Relaxed structures from a DFT study of these cases:
- bis(2,4-dimethylpentadienyl)ruthenium adsorbed on amorphous WO3 with 4.1 OH per nm² (a model of tungsten's native oxide)
- the reaction O-H* + Ru(dmpd)2 → O-Ru(dmpd)* + Hdmpd (Ru(dmpd)2 = bis(2,4-dimethylpentadienyl)ruthenium) on amorphous WO3 with 4.1 OH per nm² (a model of tungsten's native oxide)
- the reaction Ru(dmpd)2 → C14H21Ru* + H* (by C-H scission; Ru(dmpd)2 = bis(2,4-dimethylpentadienyl)ruthenium) on amorphous WO3 with 4.1 OH per nm² (a model of tungsten's native oxide)

They can include metastable forms and reference structures, such as a clean host or a free molecule. Learned potentials proposed many of the starting structures, and made any amorphous part.

A slab (C7H16O75RuW24), relaxed in r2SCAN+rVV10 with the first 41 atoms held:
123
Lattice="13 0 0 -6.5 11.2583 0 0 0 35" pbc="T T F"
O 9.265 6.312 6
O 4.03 7.802 6.834
O 5.082 1.396 6.901
O 6.802 7.093 6.996
W 8.525 6.497 7.505
O 9.619 2.319 7.848
W 5.19 7.299 7.954
O -4.59 11.031 8.09
O 8.461 4.839 8.161
O -3.351 7.589 8.39
W 5.209 1.922 8.495
O -0.436 8.037 8.542
O 4.078 3.421 8.591
O 6.772 2.964 8.651
O 0 2.267 8.779
O 4.562 5.848 8.786
O 1.914 5.646 9.039
W 8.707 3.062 9.056
O 5.324 8.605 9.173
O 6.236 0.538 9.312
O -2.498 9.728 9.434
O 3.776 1.086 9.534
O 7.17 6.813 9.628
W -1.751 8.041 9.59
W 3.144 4.679 9.686
W -3.952 10.958 9.659
O -5.116 9.355 10.006
O -2.032 6.262 10.066
O 8.383 1.628 10.191
O 9.856 3.882 10.182
O 2.038 3.284 10.321
W 0.402 2.379 10.408
O 1.269 0.734 10.642
O -0.513 4.042 10.75
W 6.707 8.163 10.662
W 7.045 0.512 11.014
O 11.819 1.503 11.228
O 2.555 7.682 11.188
O 1.342 10.29 11.179
O 3.686 5.254 11.292
O -0.996 8.367 11.286
O 5.695 9.824 11.366
W -1.936 4.924 11.474
O 5.246 7.288 11.63
O 5.369 0.187 11.74
O -3.505 10.404 11.783
O 9.213 5.729 11.956
O 7.692 7.838 12.202
W 5.103 11.245 12.228
O -1.004 6.121 12.445
W 3.578 7.038 12.362
O 7.228 1.666 12.515
O 3.237 1.686 12.674
O 3.448 10.981 12.727
O 10.648 3.767 12.793
W 3.887 0.138 12.954
O 0.593 2.855 12.954
W -0.719 8.168 13.16
W 8.799 6.759 13.349
O -2.739 7.755 13.291
O 1.004 8.675 13.375
O 2.382 5.983 13.494
O 3.57 8.44 13.585
O 12.558 0.061 13.696
O -1.36 9.709 13.664
O 4.651 5.847 14.125
O 7.254 5.828 14.062
O 5.315 0.925 14.245
W 6.813 1.888 14.333
O 8.604 2.888 14.292
O 6.076 3.472 14.444
O 7.943 0.017 14.462
O 9.724 5.524 14.535
W 2.401 9.773 14.451
O -3.697 10.881 14.535
W 0.676 3.256 14.633
O 2.558 3.498 14.816
W 10.117 3.677 14.811
O -0.671 7.148 14.803
O 10.861 1.815 14.936
O -0.952 4.063 14.919
H -1.431 6.541 14.86
O 8.244 8.158 14.854
W 3.065 5.311 15.133
O 3.97 10.448 15.337
W 6.08 5.477 15.427
H 0.458 5.835 15.426
O 0.388 1.773 15.589
O 1.078 5.084 15.577
W -4.63 9.758 15.615
W 11.765 0.462 15.763
O 1.813 8.999 15.87
O 6.727 10.418 16.069
O 7.123 1.824 16.248
O 4.435 4.678 16.2
O 2.883 6.751 16.244
H 2.303 7.563 16.213
O 6.103 6.941 16.283
O 9.808 3.819 16.543
H 7.706 1.157 16.625
H 7.169 3.474 16.625
O 7.141 4.465 16.724
H -1.872 6.304 17.032
O -3.746 9.555 17.059
O 11.417 0.784 17.392
H -0.831 4.399 17.891
Ru 8.848 5.046 17.862
C -2.567 6.409 17.863
H -2.893 7.428 18.019
H 6.776 6.764 18.634
H 8.388 7.594 18.657
C 7.843 6.672 18.811
C -1.188 4.543 18.912
C -2.37 5.47 18.919
H -1.425 3.566 19.334
H -0.369 4.982 19.489
C 9.571 5.206 19.839
C 8.22 5.699 19.768
H 6.227 4.952 20.023
H 9.72 4.343 20.483
C 7.178 4.951 20.554
H 7.472 3.92 20.753
H 7.016 5.448 21.515

A slab (C14H28O75RuW24), relaxed in r2SCAN+rVV10 with the first 41 atoms held:
142
Lattice="13 0 0 -6.5 11.2583 0 0 0 35" pbc="T T F"
O 9.265 6.312 6
O 4.03 7.802 6.834
O 5.083 1.396 6.901
O 6.802 7.093 6.996
W 8.525 6.497 7.505
O 9.619 2.319 7.848
W 5.19 7.299 7.954
O -4.59 11.031 8.09
O 8.461 4.839 8.161
O -3.351 7.589 8.39
W 5.209 1.922 8.495
O -0.436 8.037 8.541
O 4.078 3.421 8.591
O 6.772 2.964 8.651
O 0 2.267 8.779
O 4.562 5.848 8.786
O 1.914 5.646 9.039
W 8.707 3.062 9.056
O 5.324 8.605 9.173
O 6.236 0.538 9.312
O -2.498 9.727 9.434
O 3.776 1.086 9.534
O 7.17 6.813 9.628
W -1.751 8.041 9.59
W 3.143 4.679 9.686
W -3.952 10.958 9.659
O -5.116 9.355 10.006
O -2.032 6.262 10.066
O 8.383 1.628 10.191
O 9.856 3.882 10.182
O 2.038 3.284 10.321
W 0.402 2.379 10.408
O 1.269 0.734 10.642
W 6.707 8.163 10.662
O -0.513 4.042 10.75
W 7.045 0.512 11.014
O 11.819 1.503 11.228
O 2.555 7.682 11.188
O 1.342 10.29 11.179
O 3.686 5.254 11.291
O -0.996 8.367 11.286
O 5.658 9.851 11.304
W -1.929 4.946 11.435
O 5.226 7.323 11.664
O 5.404 0.145 11.784
O -3.474 10.397 11.803
O 9.259 5.715 12.033
O 7.733 7.85 12.177
W 5.099 11.238 12.219
O -0.997 6.094 12.421
W 3.563 7.031 12.383
O 7.257 1.686 12.52
O 3.272 1.698 12.587
O 3.426 10.935 12.731
O 0.588 2.688 12.81
O 10.656 3.719 12.771
W 3.892 0.166 12.964
W -0.8 8.234 13.155
O -2.66 7.711 13.334
O 1.019 8.909 13.341
W 8.787 6.783 13.379
O 2.231 6.127 13.584
O 3.588 8.448 13.602
O 6.137 11.192 13.635
O -1.388 9.713 13.856
O 7.209 5.93 14.033
O 4.563 5.837 14.089
O 5.308 0.975 14.246
W 6.808 1.945 14.329
H 0.853 6.692 14.275
W 2.365 9.843 14.253
O 8.656 2.902 14.401
O 6.086 3.533 14.365
O 2.576 3.618 14.364
O 7.97 0.106 14.464
W 0.747 3.185 14.472
O -3.747 10.978 14.522
O 11.061 1.831 14.611
O 9.701 5.434 14.608
O -0.065 6.922 14.627
W 10.221 3.687 14.658
O -0.723 4.259 14.687
H -0.525 6.042 14.661
O -4.7 8.216 14.85
W 3.028 5.299 15.164
O 3.975 10.521 15.297
W 6.058 5.541 15.415
O 0.523 1.73 15.459
W 11.777 0.473 15.635
W -4.643 9.83 15.605
O 1.727 9.14 15.938
H 0.079 10.369 16.019
O 1.37 4.565 16.078
O 6.704 10.444 16.096
O 7.07 1.865 16.242
O 4.397 4.692 16.191
O 2.73 6.802 16.158
O 6.017 7.033 16.221
H 2.241 7.679 16.179
H -0.244 8.669 16.319
O 10.366 3.55 16.514
C 0.465 9.476 16.521
H 7.682 1.238 16.642
H 7.199 3.623 16.638
O 7.123 4.602 16.617
H 0.798 5.096 16.659
H -1.984 7.314 16.864
H 10.742 2.794 17.011
O -3.73 9.68 17.034
O 11.366 1.086 17.187
H 0.332 6.821 17.153
H -2.647 5.82 17.517
C -2.273 6.812 17.791
H -1.523 10.228 17.894
C 0.563 9.759 18.008
C 0.235 6.596 18.214
H -3.09 7.378 18.237
H 2.528 8.957 18.196
H 0.96 5.889 18.595
C -0.68 10.149 18.577
C -1.097 6.677 18.719
C 1.743 9.457 18.751
H 2.117 10.135 19.502
Ru 0.077 8.307 19.564
H -3.1 9.87 19.609
C -0.986 10.161 19.971
C -1.342 6.689 20.126
H 1.524 6.109 20.323
H -2.38 6.804 20.428
C -2.431 10.266 20.374
H 3.808 0.057 20.542
C 1.035 6.883 20.895
C 0.048 10.008 20.938
H 0.963 10.578 20.866
C -0.371 6.85 21.151
H -2.604 9.737 21.312
H 1.639 7.251 21.718
H -0.287 9.856 21.96
C -0.879 7.159 22.534
H -1.853 7.65 22.526
H -0.978 6.225 23.094
H -0.171 7.786 23.075

A slab (C14H28O75RuW24), relaxed in r2SCAN+rVV10 with the first 41 atoms held:
142
Lattice="13 0 0 -6.5 11.2583 0 0 0 35" pbc="T T F"
O 9.265 6.312 6
O 4.03 7.802 6.834
O 5.082 1.396 6.901
O 6.802 7.093 6.996
W 8.525 6.497 7.505
O 9.619 2.319 7.848
W 5.19 7.299 7.954
O -4.59 11.031 8.09
O 8.461 4.839 8.161
O -3.351 7.589 8.39
W 5.209 1.922 8.495
O -0.436 8.037 8.541
O 4.078 3.421 8.591
O 6.772 2.964 8.651
O 0 2.267 8.779
O 4.562 5.848 8.786
O 1.914 5.646 9.039
W 8.707 3.062 9.056
O 5.324 8.605 9.173
O 6.236 0.538 9.312
O -2.498 9.728 9.434
O 3.776 1.086 9.534
O 7.17 6.813 9.628
W -1.751 8.041 9.59
W 3.144 4.679 9.686
W -3.952 10.958 9.659
O -5.116 9.355 10.006
O -2.032 6.262 10.066
O 8.383 1.628 10.191
O 9.856 3.882 10.182
O 2.038 3.284 10.321
W 0.402 2.379 10.408
O 1.269 0.734 10.642
O -0.513 4.042 10.75
W 6.707 8.163 10.662
W 7.045 0.512 11.014
O 11.819 1.503 11.228
O 2.555 7.682 11.188
O 1.342 10.29 11.179
O 3.686 5.254 11.291
O -0.996 8.367 11.286
O 5.679 9.873 11.292
W -1.92 4.942 11.43
O 5.273 7.345 11.667
O 5.397 0.152 11.778
O -3.49 10.377 11.795
O 9.243 5.717 12.03
O 7.767 7.88 12.205
W 5.148 11.25 12.229
W 3.574 6.966 12.33
O -1.001 6.114 12.416
O 7.262 1.665 12.538
O 3.272 1.673 12.61
O 3.463 10.932 12.739
O 0.578 2.663 12.79
O 10.657 3.726 12.772
W 3.89 0.131 12.953
W -0.715 8.204 13.16
O 0.982 8.825 13.3
W 8.762 6.798 13.36
O -2.69 7.659 13.422
O 2.106 6.076 13.557
O 3.519 8.381 13.64
O 6.197 11.17 13.635
O -1.42 9.685 13.766
H 1.395 6.679 13.852
O 7.209 5.891 14.022
O 4.487 5.797 14.118
W 2.515 9.887 14.217
O 5.31 0.935 14.272
W 6.806 1.895 14.345
O 2.551 3.627 14.346
O 8.686 2.863 14.402
W 0.755 3.166 14.449
O 6.091 3.493 14.395
O 7.963 0.059 14.476
O -3.736 10.931 14.522
O 11.1 1.812 14.594
O 9.681 5.418 14.624
W 10.221 3.694 14.658
O -0.722 4.219 14.693
H -0.735 6.197 14.691
O -0.327 7.082 14.675
O 8.245 8.189 14.874
W 3.011 5.281 15.3
O 4.017 10.524 15.309
O 0.56 1.697 15.446
W 6.028 5.505 15.398
W 11.835 0.5 15.64
W -4.639 9.805 15.616
O 1.711 9.072 15.961
H 0.109 10.33 16.035
O 1.373 4.472 16.147
O 2.573 6.757 16.118
H 1.986 8.097 16.138
O 6.722 10.441 16.127
O 6 7.006 16.185
O 7.103 1.844 16.255
O 4.394 4.688 16.299
H -0.271 8.635 16.33
O 10.368 3.534 16.511
H 7.746 1.243 16.647
H 7.197 3.619 16.628
O 7.112 4.598 16.6
C 0.44 9.429 16.552
H 0.78 5.014 16.694
H -2.04 7.263 16.863
H 10.763 2.788 17.009
O -3.712 9.641 17.035
O 11.411 1.112 17.188
H 0.267 6.754 17.161
H -2.73 5.792 17.535
C -2.34 6.781 17.796
H -1.537 10.21 17.914
C 0.541 9.706 18.038
C 0.163 6.54 18.224
H -3.148 7.365 18.237
H 2.492 8.861 18.242
H 0.88 5.83 18.614
C -0.699 10.113 18.601
C -1.168 6.634 18.727
C 1.711 9.377 18.788
H 2.093 10.048 19.542
Ru 0.023 8.252 19.582
H -3.128 9.865 19.617
C -1.013 10.12 19.994
C -1.418 6.65 20.133
H 1.439 6.034 20.337
H -2.456 6.777 20.431
C -2.458 10.244 20.389
H 3.796 0.038 20.565
C 0.957 6.811 20.911
H 0.937 10.503 20.902
C 0.014 9.945 20.965
C -0.45 6.796 21.162
H -2.645 9.71 21.321
H 1.563 7.17 21.737
H -0.33 9.792 21.985
C -0.959 7.106 22.544
H -1.926 7.612 22.533
H -1.075 6.17 23.098
H -0.245 7.719 23.092

A slab (C14H28O75RuW24), relaxed in r2SCAN+rVV10 with the first 41 atoms held:
142
Lattice="13 0 0 -6.5 11.2583 0 0 0 35" pbc="T T F"
O 9.265 6.312 6
O 4.03 7.802 6.834
O 5.082 1.396 6.901
O 6.802 7.093 6.996
W 8.525 6.497 7.505
O 9.619 2.319 7.848
W 5.19 7.299 7.954
O -4.59 11.031 8.09
O 8.461 4.839 8.161
O -3.351 7.589 8.39
W 5.209 1.922 8.495
O -0.436 8.037 8.542
O 4.078 3.421 8.591
O 6.772 2.964 8.651
O 0 2.267 8.779
O 4.562 5.848 8.786
O 1.914 5.646 9.039
W 8.707 3.062 9.056
O 5.324 8.605 9.173
O 6.236 0.538 9.312
O -2.498 9.728 9.434
O 3.776 1.086 9.534
O 7.17 6.813 9.628
W -1.751 8.041 9.59
W 3.144 4.679 9.686
W -3.952 10.958 9.659
O -5.116 9.355 10.006
O -2.032 6.262 10.066
O 8.383 1.628 10.191
O 9.856 3.882 10.182
O 2.038 3.284 10.321
W 0.402 2.379 10.408
O 1.269 0.734 10.642
O -0.513 4.042 10.75
W 6.707 8.163 10.662
W 7.045 0.512 11.014
O 11.819 1.503 11.228
O 2.555 7.682 11.188
O 1.342 10.29 11.179
O 3.686 5.254 11.292
O -0.996 8.367 11.286
O 5.686 9.835 11.322
W -1.935 4.939 11.456
O 5.275 7.293 11.641
O 5.374 0.186 11.743
O -3.5 10.402 11.773
O 9.256 5.741 12.038
O 7.749 7.88 12.195
W 5.128 11.238 12.23
O -1.004 6.11 12.444
W 3.58 7.036 12.364
O 7.25 1.667 12.505
O 3.246 1.698 12.628
O 3.476 10.962 12.728
O 10.635 3.732 12.778
W 3.883 0.154 12.941
O 0.644 2.831 12.87
W -0.718 8.164 13.177
W 8.744 6.816 13.378
O -2.705 7.692 13.438
O 1.002 8.673 13.357
O 2.386 5.998 13.482
O 3.586 8.445 13.571
O -1.374 9.705 13.659
O 6.133 11.211 13.676
O 4.666 5.848 14.119
O 7.261 5.868 14.061
O 5.311 0.945 14.23
W 6.81 1.921 14.321
O 8.625 2.891 14.346
O 6.086 3.504 14.349
W 2.407 9.775 14.435
O 1.419 11.243 14.425
W 0.726 3.255 14.55
O -3.737 10.914 14.502
O 9.694 5.451 14.648
O 10.955 1.772 14.653
O 2.607 3.497 14.738
W 10.163 3.709 14.699
O -0.897 4.082 14.788
O -0.562 7.173 14.836
O 8.202 8.198 14.844
H -1.37 6.678 15.048
W 3.103 5.306 15.117
O 3.964 10.474 15.338
H 0.499 5.8 15.425
O 0.437 1.779 15.509
W 6.107 5.47 15.483
O 1.12 5.047 15.558
W -4.693 9.817 15.589
W 11.755 0.509 15.665
O 1.842 8.982 15.855
O 6.686 10.477 16.12
O 7.095 1.803 16.209
O 4.46 4.664 16.201
O 2.899 6.738 16.231
H 2.336 7.563 16.197
H -1.081 11.003 16.179
O 6.11 6.954 16.303
H 4.352 1.175 16.513
O 10.163 3.499 16.548
O 7.187 4.502 16.639
H -0.541 9.318 16.575
H 7.084 0.96 16.688
H 7.269 3.524 16.677
H -2.276 7.509 16.934
O -3.764 9.662 17.029
C -0.841 10.29 16.952
H 10.527 2.752 17.062
O 11.333 1.068 17.229
H -3.11 5.977 17.309
H 2.873 1.699 17.428
C 3.84 1.201 17.464
C -2.527 6.796 17.728
H -1.578 6.392 18.097
C -0.329 10.634 18.228
Ru -2.485 10.458 18.417
H 7.947 6.396 18.543
H 0.583 8.714 18.526
H 1.697 10.069 18.613
C 4.529 1.299 18.696
C -3.276 7.5 18.823
C 0.689 9.739 18.883
C 5.658 0.472 19.002
C 8.458 7.168 19.108
H -4.943 9.867 19.283
C -2.511 8.532 19.542
H 4.425 3.21 19.622
H 2.927 2.291 19.72
C 4.013 2.209 19.775
H -1.518 8.193 19.841
C -4.148 10.354 19.834
H 7.912 7.649 19.909
H 6.064 0.572 20.005
H 0.611 9.747 19.971
C -3.035 9.611 20.319
H -4.454 11.227 20.403
H 4.292 1.877 20.775
H -1.258 9.811 21.537
C -2.326 10.035 21.576
H -2.46 11.097 21.781
H -2.743 9.482 22.424
